Relaxed structures: Pbcn FeAl3Si2(001) on P63/mmc Ru(10-10)

2 cells of FeAl3Si2(001) on 6 of Ru(10-10), with [1-10] along [1-210]; the film is strained by +0.4% and −4.8% in the plane and +1.3% along its normal. The learned potential PET-MAD placed the film on the substrate, for up to three pairs of terminations. DFT then relaxed up to 6 Å on each side of the interface, with the rest of the substrate held and the rest of the film rigid, and the same atoms of each slab alone.

The interface (36 Al, 12 Fe, 60 Ru and 24 Si atoms), relaxed in r2SCAN+rVV10:
132
Lattice="8.0975 0 0 0 8.5338 0 0 0 38.4" pbc="T T F"
Ru 0.001 3.196 7.158
Ru 2.7 3.196 7.158
Ru 5.399 3.196 7.158
Ru 0.001 7.463 7.158
Ru 2.7 7.463 7.158
Ru 5.399 7.463 7.158
Ru 1.352 1.063 7.819
Ru 4.051 1.063 7.819
Ru 6.75 1.063 7.819
Ru 1.352 5.33 7.819
Ru 4.051 5.33 7.819
Ru 6.75 5.33 7.819
Ru 1.349 3.199 9.343
Ru 4.048 3.199 9.343
Ru 6.747 3.199 9.343
Ru 1.349 7.466 9.343
Ru 4.048 7.466 9.343
Ru 6.747 7.466 9.343
Ru 0 1.065 10.113
Ru 2.699 1.065 10.113
Ru 5.398 1.065 10.113
Ru 0 5.332 10.113
Ru 2.699 5.332 10.113
Ru 5.398 5.332 10.113
Ru 2.698 3.2 11.697
Ru 5.397 3.2 11.697
Ru 8.097 3.2 11.697
Ru 2.698 7.466 11.697
Ru 5.397 7.466 11.697
Ru 8.097 7.466 11.697
Ru 6.744 1.07 12.445
Ru 1.343 1.072 12.488
Ru 4.05 1.07 12.488
Ru 1.346 5.334 12.486
Ru 4.048 5.333 12.484
Ru 6.745 5.327 12.453
Ru 6.748 3.198 13.998
Ru 1.344 7.476 14.037
Ru 4.032 7.468 14.034
Ru 6.735 7.464 13.952
Ru 1.349 3.209 14.066
Ru 4.053 3.204 14.052
Ru 2.71 1.071 14.829
Ru 5.392 1.069 14.828
Ru 8.062 1.073 14.809
Ru 2.7 5.324 14.834
Ru 5.398 5.311 14.838
Ru 8.081 5.309 14.836
Ru 5.433 7.449 16.173
Ru 8.002 7.459 16.164
Ru 2.726 3.218 16.326
Ru 5.467 3.179 16.295
Ru 8.009 3.179 16.32
Ru 2.697 7.48 16.356
Ru 1.339 1.076 17.074
Ru 1.324 5.419 17.151
Ru 4.018 5.402 17.242
Ru 3.995 1.045 17.256
Ru 6.767 5.325 17.38
Ru 6.755 0.901 17.517
Al 4.391 3.199 18.443
Al 1.277 3.262 18.392
Al 0.592 7.577 18.381
Al 5.024 7.55 18.448
Al 6.912 2.663 19.331
Al 2.811 6.484 19.426
Si 0.139 5.296 19.503
Al 1.696 1.032 19.582
Al 5.564 5.28 19.584
Si 4.295 1.059 19.783
Si 6.903 8.458 19.905
Si 2.894 4.069 20.269
Fe 0.874 3.246 20.739
Fe 0.812 7.483 20.696
Fe 4.859 3.19 20.799
Fe 4.924 7.512 20.779
Si 2.847 8.168 21.474
Si 0.137 1.175 21.565
Si 6.889 3.992 21.575
Si 4.212 5.473 21.7
Al 6.896 6.509 21.677
Al 5.749 1.198 21.836
Al 1.53 5.481 21.763
Al 2.834 2.123 21.869
Al 4.805 3.345 23.105
Al 0.768 3.352 23.082
Al 0.728 7.646 23.055
Al 4.85 7.63 23.093
Al 2.749 0.103 24.387
Al 7.931 1.24 24.352
Al 6.797 4.37 24.387
Al 3.882 5.507 24.352
Si 5.419 1.248 24.531
Si 1.37 5.515 24.531
Si 2.736 2.65 24.571
Si 6.785 6.917 24.571
Fe 0.695 3.414 25.457
Fe 4.745 3.415 25.457
Fe 0.696 7.682 25.457
Fe 4.744 7.681 25.457
Si 6.786 2.65 26.343
Si 2.737 6.917 26.343
Si 1.371 1.247 26.389
Si 5.42 5.514 26.389
Al 6.798 0.107 26.529
Al 2.75 4.374 26.529
Al 3.879 1.24 26.56
Al 7.928 5.507 26.56
Al 0.741 3.355 27.821
Al 4.795 3.352 27.823
Al 0.746 7.619 27.823
Al 4.79 7.622 27.821
Al 1.673 1.204 29.057
Al 6.839 2.289 29.109
Al 5.722 5.471 29.057
Al 2.79 6.556 29.109
Si 4.184 1.175 29.246
Si 0.136 5.442 29.246
Si 2.807 4.026 29.31
Si 6.856 8.293 29.31
Fe 0.795 3.237 30.169
Fe 4.886 3.279 30.172
Fe 0.837 7.546 30.172
Fe 4.844 7.504 30.169
Si 0.101 1.119 31.019
Si 6.895 4.07 30.951
Si 4.15 5.386 31.019
Si 2.846 8.337 30.951
Al 2.853 2.361 31.227
Al 6.902 6.628 31.227
Al 5.635 1.118 31.282
Al 1.587 5.385 31.282

The strained slab of Pbcn FeAl3Si2(001) alone (36 Al, 12 Fe and 24 Si atoms), relaxed in r2SCAN+rVV10:
72
Lattice="8.0975 0 0 0 8.5338 0 0 0 26.88" pbc="T T F"
Al 4.258 3.021 6.912
Al 1.211 3.457 6.929
Al 0.21 7.284 6.912
Al 5.259 7.723 6.929
Al 1.531 1.022 8.155
Al 6.877 2.35 8.231
Al 5.58 5.289 8.155
Al 2.828 6.617 8.231
Si 4.071 1.014 8.464
Si 0.022 5.281 8.465
Si 2.834 4.124 8.702
Si 6.884 8.39 8.7
Fe 4.813 3.197 9.394
Fe 0.798 3.252 9.428
Fe 0.764 7.463 9.394
Fe 4.847 7.519 9.427
Si 6.819 3.968 10.232
Si 2.77 8.235 10.232
Si 0.142 1.163 10.293
Si 4.192 5.43 10.292
Al 2.761 2.231 10.445
Al 6.81 6.498 10.445
Al 5.647 1.185 10.493
Al 1.599 5.453 10.494
Al 0.725 3.338 11.761
Al 4.725 3.326 11.753
Al 0.676 7.593 11.754
Al 4.773 7.605 11.761
Al 7.876 1.219 13.022
Al 3.827 5.486 13.022
Al 2.693 0.082 13.057
Al 6.742 4.349 13.057
Si 5.363 1.228 13.201
Si 2.681 2.63 13.241
Si 1.314 5.495 13.201
Si 6.729 6.896 13.241
Fe 0.639 3.394 14.128
Fe 4.689 3.394 14.127
Fe 0.641 7.661 14.127
Fe 4.688 7.661 14.128
Si 6.73 2.629 15.013
Si 2.682 6.896 15.013
Si 1.315 1.227 15.059
Si 5.364 5.494 15.059
Al 6.743 0.086 15.199
Al 3.823 1.22 15.23
Al 2.694 4.353 15.199
Al 7.872 5.487 15.23
Al 0.685 3.334 16.491
Al 4.739 3.331 16.494
Al 0.69 7.598 16.494
Al 4.734 7.601 16.491
Al 1.617 1.183 17.727
Al 5.666 5.45 17.727
Al 6.783 2.268 17.78
Al 2.734 6.535 17.78
Si 4.129 1.154 17.916
Si 0.08 5.421 17.916
Si 2.751 4.006 17.98
Si 6.8 8.273 17.98
Fe 0.74 3.217 18.838
Fe 4.83 3.259 18.842
Fe 0.781 7.526 18.842
Fe 4.788 7.484 18.838
Si 6.839 4.05 19.621
Si 2.79 8.316 19.621
Si 0.045 1.098 19.689
Si 4.094 5.365 19.689
Al 2.797 2.341 19.897
Al 6.846 6.608 19.897
Al 5.58 1.097 19.952
Al 1.531 5.364 19.952

The interface (36 Al, 12 Fe, 60 Ru and 24 Si atoms), relaxed in r2SCAN+rVV10:
132
Lattice="8.0975 0 0 0 8.5338 0 0 0 38.4" pbc="T T F"
Ru 0.001 3.196 6.905
Ru 2.7 3.196 6.905
Ru 5.399 3.196 6.905
Ru 0.001 7.463 6.905
Ru 2.7 7.463 6.905
Ru 5.399 7.463 6.905
Ru 1.352 1.063 7.566
Ru 4.051 1.063 7.566
Ru 6.75 1.063 7.566
Ru 1.352 5.33 7.566
Ru 4.051 5.33 7.566
Ru 6.75 5.33 7.566
Ru 1.349 3.199 9.09
Ru 4.048 3.199 9.09
Ru 6.747 3.199 9.09
Ru 1.349 7.466 9.09
Ru 4.048 7.466 9.09
Ru 6.747 7.466 9.09
Ru 0 1.065 9.86
Ru 2.699 1.065 9.86
Ru 5.398 1.065 9.86
Ru 0 5.332 9.86
Ru 2.699 5.332 9.86
Ru 5.398 5.332 9.86
Ru 2.698 3.2 11.444
Ru 5.397 3.2 11.444
Ru 8.097 3.2 11.444
Ru 2.698 7.466 11.444
Ru 5.397 7.466 11.444
Ru 8.097 7.466 11.444
Ru 1.36 1.07 12.218
Ru 4.053 1.068 12.204
Ru 6.743 1.069 12.21
Ru 1.35 5.336 12.213
Ru 4.048 5.33 12.215
Ru 6.739 5.336 12.211
Ru 1.338 3.212 13.781
Ru 4.039 3.202 13.796
Ru 6.741 3.212 13.769
Ru 1.363 7.46 13.768
Ru 4.054 7.469 13.78
Ru 6.745 7.481 13.758
Ru 0.015 1.076 14.494
Ru 8.072 5.342 14.528
Ru 2.725 1.072 14.562
Ru 5.413 1.085 14.563
Ru 2.687 5.325 14.582
Ru 5.387 5.332 14.574
Ru 8.066 3.244 16.039
Ru 2.739 7.449 16.043
Ru 0 7.501 16.02
Ru 5.39 7.49 16.005
Ru 2.679 3.159 16.096
Ru 5.385 3.188 16.086
Ru 1.33 1.009 16.772
Ru 6.86 1.116 16.88
Ru 4.016 5.29 16.937
Ru 1.286 5.359 16.897
Ru 6.741 5.446 16.928
Ru 4.101 0.979 17.076
Si 3.871 3.096 18.167
Al 1.028 2.802 18.338
Si 7.99 6.888 18.393
Al 5.029 6.988 18.445
Al 6.38 3.606 18.462
Al 2.376 8.151 18.521
Si 2.391 5.462 18.91
Si 6.168 1.037 19.012
Fe 0.224 0.399 19.514
Fe 0.253 4.716 19.547
Fe 4.319 4.688 19.69
Fe 4.273 0.337 19.791
Si 2.226 1.176 20.54
Si 7.689 2.568 20.455
Si 6.326 5.414 20.496
Al 4.986 2.594 20.635
Si 3.568 6.841 20.572
Al 1.001 6.873 20.645
Al 2.265 3.656 20.675
Al 6.293 7.844 20.793
Al 0.198 0.491 21.944
Al 0.199 4.735 21.948
Al 4.232 0.489 22.04
Al 4.247 4.75 22.002
Al 7.362 2.646 23.223
Al 2.147 1.484 23.291
Al 6.233 5.747 23.277
Al 3.304 6.899 23.259
Si 4.846 2.645 23.426
Si 0.797 6.912 23.426
Si 2.164 4.047 23.466
Si 6.213 8.314 23.466
Fe 0.124 0.545 24.352
Fe 4.171 0.545 24.352
Fe 0.123 4.812 24.352
Fe 4.173 4.812 24.352
Si 6.214 4.047 25.238
Si 2.165 8.314 25.238
Si 0.798 2.645 25.284
Si 4.847 6.912 25.284
Al 6.226 1.504 25.423
Al 2.177 5.771 25.423
Al 3.306 2.638 25.455
Al 7.355 6.905 25.455
Al 0.2 0.493 26.718
Al 4.199 0.487 26.72
Al 0.151 4.754 26.72
Al 4.248 4.76 26.718
Al 1.099 2.628 27.962
Al 6.276 3.615 28.015
Al 5.148 6.895 27.962
Al 2.227 7.882 28.015
Si 6.291 1.084 28.237
Si 3.654 2.583 28.164
Si 2.242 5.351 28.237
Si 7.703 6.849 28.164
Fe 4.276 0.345 29.077
Fe 0.273 0.378 29.064
Fe 0.227 4.612 29.077
Fe 4.322 4.644 29.064
Si 2.289 1.249 29.744
Si 6.337 5.516 29.744
Si 7.636 2.44 29.979
Si 3.587 6.707 29.979
Al 5.058 2.438 30.298
Al 2.28 3.785 30.297
Al 1.009 6.705 30.298
Al 6.329 8.052 30.297
Al 3.728 0.19 31.554
Al 0.67 0.613 31.556
Al 7.777 4.457 31.554
Al 4.719 4.88 31.556

The strained slab of Pbcn FeAl3Si2(001) alone (36 Al, 12 Fe and 24 Si atoms), relaxed in r2SCAN+rVV10:
72
Lattice="8.0975 0 0 0 8.5338 0 0 0 26.88" pbc="T T F"
Al 0.985 2.542 6.924
Al 5.034 6.809 6.924
Al 6.332 3.849 6.982
Al 2.284 8.115 6.982
Si 3.551 2.544 7.224
Si 7.6 6.811 7.224
Si 6.34 1.254 7.282
Si 2.291 5.52 7.282
Fe 0.229 0.41 8.045
Fe 4.318 0.457 8.043
Fe 0.269 4.724 8.043
Fe 4.277 4.676 8.045
Si 2.24 1.189 8.908
Si 6.289 5.456 8.908
Si 7.668 2.611 8.953
Si 3.619 6.878 8.954
Al 5.146 2.632 9.137
Al 2.225 3.744 9.083
Al 1.097 6.899 9.137
Al 6.274 8.011 9.083
Al 0.173 0.511 10.384
Al 4.23 0.521 10.383
Al 0.182 4.788 10.383
Al 4.222 4.777 10.384
Al 7.378 2.675 11.64
Al 3.329 6.941 11.64
Al 2.174 1.514 11.679
Al 6.223 5.78 11.679
Si 4.857 2.674 11.822
Si 0.808 6.941 11.822
Si 2.175 4.076 11.861
Si 6.223 8.343 11.861
Fe 0.135 0.574 12.747
Fe 4.182 0.573 12.748
Fe 0.133 4.84 12.748
Fe 4.183 4.84 12.747
Si 6.224 4.075 13.634
Si 2.175 8.342 13.634
Si 0.809 2.673 13.679
Si 4.858 6.94 13.679
Al 6.237 1.532 13.819
Al 2.188 5.799 13.819
Al 3.317 2.666 13.851
Al 7.366 6.933 13.851
Al 0.21 0.521 15.114
Al 4.21 0.515 15.116
Al 0.161 4.782 15.116
Al 4.259 4.788 15.114
Al 1.11 2.656 16.358
Al 6.287 3.644 16.41
Al 5.158 6.923 16.358
Al 2.238 7.91 16.41
Si 6.302 1.112 16.633
Si 3.665 2.611 16.56
Si 2.253 5.379 16.633
Si 7.714 6.878 16.56
Fe 0.284 0.406 17.459
Fe 4.287 0.374 17.473
Fe 0.238 4.641 17.473
Fe 4.333 4.673 17.459
Si 2.299 1.277 18.139
Si 6.348 5.544 18.139
Si 7.646 2.469 18.374
Si 3.597 6.736 18.374
Al 5.069 2.466 18.693
Al 2.29 3.813 18.692
Al 1.02 6.733 18.693
Al 6.339 8.08 18.692
Al 3.739 0.218 19.95
Al 0.68 0.641 19.952
Al 7.788 4.485 19.95
Al 4.729 4.908 19.952

The interface (36 Al, 12 Fe, 60 Ru and 24 Si atoms), relaxed in r2SCAN+rVV10:
132
Lattice="8.0975 0 0 0 8.5338 0 0 0 38.4" pbc="T T F"
Ru 0.001 3.196 6.573
Ru 2.7 3.196 6.573
Ru 5.399 3.196 6.573
Ru 0.001 7.463 6.573
Ru 2.7 7.463 6.573
Ru 5.399 7.463 6.573
Ru 1.352 1.063 7.235
Ru 4.051 1.063 7.235
Ru 6.75 1.063 7.235
Ru 1.352 5.33 7.235
Ru 4.051 5.33 7.235
Ru 6.75 5.33 7.235
Ru 1.349 3.199 8.759
Ru 4.048 3.199 8.759
Ru 6.747 3.199 8.759
Ru 1.349 7.466 8.759
Ru 4.048 7.466 8.759
Ru 6.747 7.466 8.759
Ru 0 1.065 9.528
Ru 2.699 1.065 9.528
Ru 5.398 1.065 9.528
Ru 0 5.332 9.528
Ru 2.699 5.332 9.528
Ru 5.398 5.332 9.528
Ru 2.698 3.2 11.113
Ru 5.397 3.2 11.113
Ru 8.097 3.2 11.113
Ru 2.698 7.466 11.113
Ru 5.397 7.466 11.113
Ru 8.097 7.466 11.113
Ru 1.349 1.06 11.9
Ru 4.047 1.063 11.894
Ru 6.743 1.064 11.871
Ru 1.356 5.334 11.902
Ru 4.049 5.334 11.892
Ru 6.75 5.339 11.884
Ru 1.342 3.196 13.444
Ru 4.036 3.203 13.433
Ru 6.738 3.192 13.396
Ru 6.744 7.463 13.432
Ru 1.355 7.459 13.471
Ru 4.056 7.461 13.457
Ru 2.7 1.062 14.245
Ru 5.392 1.056 14.222
Ru 8.062 1.062 14.207
Ru 0.008 5.34 14.229
Ru 5.421 5.343 14.237
Ru 2.715 5.326 14.263
Ru 5.394 3.194 15.602
Ru 8.057 3.197 15.62
Ru 2.738 7.45 15.739
Ru 5.458 7.48 15.733
Ru 8.033 7.481 15.722
Ru 2.714 3.2 15.778
Ru 1.329 1.07 16.479
Ru 3.999 1.096 16.644
Ru 1.361 5.258 16.628
Ru 4.109 5.311 16.667
Ru 6.827 5.277 16.703
Ru 6.735 1.13 16.876
Al 1.335 7.501 17.806
Al 5.709 3.338 17.931
Al 0.321 2.905 17.973
Al 4.112 7.497 17.957
Si 2.881 4.022 18.251
Si 4.943 1.211 18.834
Al 2.242 1.354 18.793
Si 0.355 5.477 18.892
Al 5.728 5.731 18.875
Si 7.13 8.406 18.876
Fe 4.694 3.446 20.046
Fe 1.374 3.488 19.991
Fe 0.928 7.736 20.038
Fe 5.248 7.799 20.08
Si 7.08 3.994 20.53
Si 3.075 7.966 20.584
Si 0.393 1.446 20.788
Al 1.897 5.694 20.967
Si 4.43 5.761 21.024
Al 5.987 1.504 21.09
Al 7.118 6.644 21.08
Al 3.02 2.149 21.39
Al 0.963 3.658 22.325
Al 0.983 7.929 22.343
Al 5.01 3.654 22.355
Al 5.066 7.939 22.378
Al 0.058 1.541 23.637
Al 4.107 5.808 23.637
Al 2.973 0.404 23.671
Al 7.022 4.671 23.671
Si 5.643 1.549 23.815
Si 1.594 5.816 23.815
Si 2.961 2.951 23.855
Si 7.01 7.218 23.855
Fe 0.919 3.716 24.742
Fe 4.97 3.716 24.741
Fe 0.921 7.983 24.741
Fe 4.968 7.982 24.742
Si 7.011 2.951 25.627
Si 2.962 7.218 25.627
Si 1.595 1.548 25.673
Si 5.644 5.816 25.673
Al 7.023 0.408 25.813
Al 4.103 1.542 25.844
Al 2.974 4.675 25.813
Al 0.055 5.808 25.844
Al 0.97 3.649 27.119
Al 5.029 3.656 27.101
Al 0.98 7.923 27.101
Al 5.019 7.916 27.119
Al 1.883 1.481 28.399
Al 7.063 2.578 28.411
Al 5.932 5.748 28.399
Al 3.014 6.845 28.411
Si 7.095 0.048 28.632
Si 4.411 1.477 28.568
Si 3.046 4.315 28.632
Si 0.363 5.744 28.568
Fe 5.099 3.56 29.411
Fe 1.051 7.827 29.411
Fe 1.028 3.547 29.465
Fe 5.077 7.813 29.465
Si 3.109 0.078 30.293
Si 7.158 4.345 30.293
Si 0.317 1.488 30.394
Si 4.365 5.755 30.394
Al 5.838 1.372 30.646
Al 3.019 2.672 30.608
Al 1.789 5.639 30.646
Al 7.067 6.939 30.608
Al 5.197 3.829 31.87
Al 1.148 8.095 31.87

The strained slab of Pbcn FeAl3Si2(001) alone (36 Al, 12 Fe and 24 Si atoms), relaxed in r2SCAN+rVV10:
72
Lattice="8.0975 0 0 0 8.5338 0 0 0 28" pbc="T T F"
Al 4.858 3.332 6.873
Al 0.809 7.599 6.873
Al 1.853 1.418 8.122
Al 5.902 5.685 8.123
Al 7.214 2.627 8.188
Al 3.165 6.894 8.188
Si 4.391 1.283 8.377
Si 0.342 5.55 8.377
Si 7.121 0.087 8.466
Si 3.072 4.354 8.466
Fe 1.099 3.511 9.274
Fe 5.133 3.504 9.314
Fe 1.084 7.771 9.314
Fe 5.148 7.778 9.274
Si 7.135 4.26 10.136
Si 3.087 8.527 10.136
Si 0.406 1.396 10.172
Si 4.455 5.663 10.172
Al 3.083 2.557 10.299
Al 7.132 6.824 10.299
Al 5.957 1.44 10.366
Al 1.908 5.707 10.366
Al 1.023 3.58 11.625
Al 5.043 3.587 11.637
Al 5.072 7.847 11.625
Al 0.994 7.854 11.637
Al 3.009 0.349 12.927
Al 0.094 1.486 12.892
Al 7.058 4.616 12.927
Al 4.143 5.753 12.892
Si 5.679 1.495 13.071
Si 2.997 2.897 13.111
Si 1.63 5.762 13.071
Si 7.045 7.164 13.111
Fe 0.955 3.661 13.997
Fe 5.005 3.662 13.997
Fe 0.957 7.929 13.997
Fe 5.004 7.928 13.997
Si 1.631 1.494 14.928
Si 7.046 2.897 14.883
Si 5.68 5.761 14.928
Si 2.998 7.163 14.883
Al 7.059 0.353 15.068
Al 4.139 1.487 15.1
Al 3.01 4.62 15.068
Al 0.09 5.754 15.1
Al 1.006 3.594 16.375
Al 5.065 3.602 16.356
Al 1.016 7.869 16.356
Al 5.055 7.861 16.375
Al 1.919 1.426 17.654
Al 7.099 2.523 17.666
Al 5.967 5.693 17.654
Al 3.05 6.79 17.666
Si 4.447 1.423 17.823
Si 0.398 5.69 17.823
Si 3.082 4.26 17.887
Si 7.131 8.527 17.887
Fe 1.064 3.492 18.721
Fe 5.135 3.506 18.667
Fe 1.086 7.772 18.667
Fe 5.112 7.759 18.721
Si 3.145 0.024 19.549
Si 7.194 4.291 19.549
Si 0.352 1.434 19.649
Si 4.401 5.701 19.649
Al 5.874 1.317 19.902
Al 3.055 2.617 19.863
Al 1.825 5.584 19.902
Al 7.103 6.884 19.863
Al 5.233 3.774 21.125
Al 1.184 8.041 21.125
